Relaxed crystal structures

MgIr5Zn2B2 (P4/mbm), relaxed in r2SCAN:
{"group": "P4/mbm", "cell": {"a": 9.419, "c": 2.898}, "sites": [["Zn", "4g", 0.1783, 0.6783, 0], ["Ir", "2c", 0, 0.5, 0.5], ["Ir", "8j", 0.0738, 0.2165, 0.5], ["Mg", "2a", 0, 0, 0], ["B", "4g", 0.3736, 0.8736, 0]]}

Mg3Ir5B2 (P4/mbm), relaxed in r2SCAN:
{"group": "P4/mbm", "cell": {"a": 9.475, "c": 2.938}, "sites": [["Mg", "4g", 0.1775, 0.6775, 0], ["Ir", "2c", 0, 0.5, 0.5], ["Ir", "8j", 0.0709, 0.2189, 0.5], ["Mg", "2a", 0, 0, 0], ["B", "4g", 0.3743, 0.8743, 0]]}

MgRh5Hg2B2 (P4/mbm), relaxed in r2SCAN:
{"group": "P4/mbm", "cell": {"a": 9.706, "c": 2.918}, "sites": [["Hg", "4g", 0.1797, 0.6797, 0], ["Rh", "2c", 0, 0.5, 0.5], ["Rh", "8j", 0.0682, 0.2249, 0.5], ["Mg", "2a", 0, 0, 0], ["B", "4g", 0.3761, 0.8761, 0]]}

Mg2Rh4PdB2As (P4/mbm), relaxed in r2SCAN:
{"group": "P4/mbm", "cell": {"a": 9.22, "c": 3.062}, "sites": [["Mg", "4g", 0.1746, 0.6746, 0], ["Pd", "2c", 0, 0.5, 0.5], ["Rh", "8j", 0.0723, 0.2161, 0.5], ["As", "2a", 0, 0, 0], ["B", "4g", 0.3681, 0.8681, 0]]}
